Relaxed structures: Pm-3m LuMg(110) on P63/mmc SrIn2P2(0001)

4 cells of LuMg(110) on 5 of SrIn2P2(0001), with [001] along [1-100]; the film is strained by −2.1% and −4.1% in the plane and +1.7% along its normal. The learned potential PET-MAD placed the film on the substrate, for up to three pairs of terminations. DFT then relaxed up to 6 Å on each side of the interface, with the rest of the substrate held and the rest of the film rigid, and the same atoms of each slab alone.

The interface (30 In, 20 Lu, 20 Mg, 30 P and 15 Sr atoms), relaxed in r2SCAN+rVV10:
115
Lattice="0 7.1145 0 -10.269 -3.5573 0 0 0 50.4" pbc="T T F"
In -8.216 -2.37 6.529
In -6.162 1.188 6.529
In -2.054 1.188 6.529
In -4.108 4.745 6.529
In 0 4.745 6.529
P -6.161 -1.183 7.741
P -8.215 2.374 7.741
P -4.108 2.375 7.741
P 0 2.374 7.741
P -2.054 5.932 7.741
Sr -8.215 0.002 9.668
Sr -4.107 0.002 9.668
Sr 0 0.002 9.668
Sr -6.161 3.559 9.668
Sr -2.054 3.559 9.668
P -8.215 -2.372 11.651
P -6.161 1.186 11.651
P -2.054 1.186 11.651
P -4.108 4.743 11.651
P 0 4.743 11.651
In -6.161 -1.186 12.786
In -8.215 2.371 12.786
In -4.108 2.372 12.786
In 0 2.372 12.786
In -2.054 5.929 12.786
In -6.161 -1.186 15.565
In -8.215 2.371 15.565
In -4.108 2.372 15.565
In 0 2.372 15.565
In -2.054 5.929 15.565
P -8.215 -2.372 16.699
P -6.161 1.186 16.699
P -2.054 1.186 16.699
P -4.108 4.743 16.699
P 0 4.743 16.699
Sr -8.215 0 18.645
Sr -4.108 0 18.645
Sr 0 0 18.645
Sr -6.161 3.557 18.645
Sr -2.054 3.557 18.645
P -6.161 -1.186 20.591
P -8.215 2.371 20.591
P -4.108 2.372 20.591
P 0 2.372 20.591
P -2.054 5.929 20.591
In -8.215 -2.372 21.726
In -6.161 1.186 21.726
In -2.054 1.186 21.726
In -4.108 4.743 21.726
In 0 4.743 21.726
In -8.215 -2.372 24.505
In -6.161 1.186 24.505
In -2.054 1.186 24.505
In -4.108 4.743 24.505
In 0 4.743 24.505
P -6.161 -1.186 25.639
P -8.215 2.371 25.639
P -4.108 2.372 25.639
P 0 2.372 25.639
P -2.054 5.929 25.639
Sr -10.262 -3.535 27.578
Sr -8.232 -0.012 27.553
Sr -4.09 -0.011 27.559
Sr -6.163 3.578 27.592
Sr -2.064 3.576 27.578
P -6.166 1.149 29.366
P -10.262 1.235 29.452
P -2.062 1.241 29.481
P -8.238 -2.368 29.653
P -4.084 4.755 29.654
In -8.132 2.311 30.621
In -4.215 2.321 30.613
In -0.063 2.513 30.719
In -1.963 6.059 30.702
In -6.169 -1.114 30.774
Lu -8.583 -2.662 32.814
Lu -3.647 4.439 32.803
Lu -8.698 0.76 33.224
Lu -3.466 0.767 33.167
Mg -6.096 2.522 33.262
Mg -0.981 2.607 33.434
Mg -0.954 6.118 33.417
Mg -6.095 -0.917 33.527
Mg -8.643 -1.052 35.75
Mg -3.514 -1.048 35.726
Mg -8.656 2.644 35.733
Mg -3.504 2.639 35.711
Lu -0.984 0.784 35.939
Lu -6.08 4.284 35.91
Lu -6.079 0.856 35.959
Lu -0.903 4.353 35.961
Lu -8.649 -2.757 38.519
Mg -6.082 -0.979 38.519
Lu -8.649 0.8 38.519
Lu -3.514 0.8 38.519
Mg -6.082 2.578 38.519
Mg -0.947 2.578 38.519
Lu -3.514 4.357 38.519
Mg -0.947 6.136 38.519
Mg -8.653 -0.981 41.055
Mg -3.518 -0.981 41.055
Mg -8.653 2.577 41.055
Mg -3.518 2.577 41.055
Lu -6.087 0.798 41.245
Lu -0.953 0.798 41.245
Lu -6.087 4.355 41.245
Lu -0.953 4.355 41.245
Lu -8.664 -2.755 43.612
Lu -8.664 0.802 43.612
Lu -3.53 0.802 43.612
Lu -3.53 4.359 43.612
Mg -6.1 -0.978 43.943
Mg -6.1 2.579 43.943
Mg -0.966 2.579 43.943
Mg -0.966 6.136 43.943

The strained slab of Pm-3m LuMg(110) alone (20 Lu and 20 Mg atoms), relaxed in r2SCAN+rVV10:
40
Lattice="0 7.1145 0 -10.269 -3.5573 0 0 0 24" pbc="T T F"
Mg -6.085 -0.945 6.422
Mg -6.085 2.613 6.422
Mg -0.95 2.613 6.422
Mg -0.95 6.17 6.422
Lu -8.652 -2.723 6.916
Lu -8.652 0.834 6.915
Lu -3.518 0.834 6.916
Lu -3.518 4.391 6.916
Lu -6.084 0.834 9.196
Lu -0.95 0.834 9.197
Lu -6.084 4.391 9.197
Lu -0.95 4.391 9.197
Mg -8.651 -0.944 9.477
Mg -3.517 -0.945 9.477
Mg -8.651 2.612 9.477
Mg -3.517 2.612 9.477
Lu -8.645 -2.723 12.014
Mg -6.078 -0.945 12.014
Lu -8.645 0.834 12.014
Lu -3.511 0.834 12.014
Mg -6.078 2.613 12.014
Mg -0.943 2.613 12.014
Lu -3.511 4.391 12.014
Mg -0.943 6.17 12.014
Mg -8.649 -0.946 14.55
Mg -3.515 -0.946 14.55
Mg -8.649 2.611 14.55
Mg -3.515 2.611 14.55
Lu -6.084 0.832 14.739
Lu -0.949 0.832 14.739
Lu -6.084 4.389 14.739
Lu -0.949 4.389 14.739
Lu -8.66 -2.721 17.107
Lu -8.66 0.836 17.107
Lu -3.526 0.836 17.107
Lu -3.526 4.394 17.107
Mg -6.096 -0.944 17.438
Mg -6.096 2.613 17.438
Mg -0.962 2.613 17.438
Mg -0.962 6.171 17.438
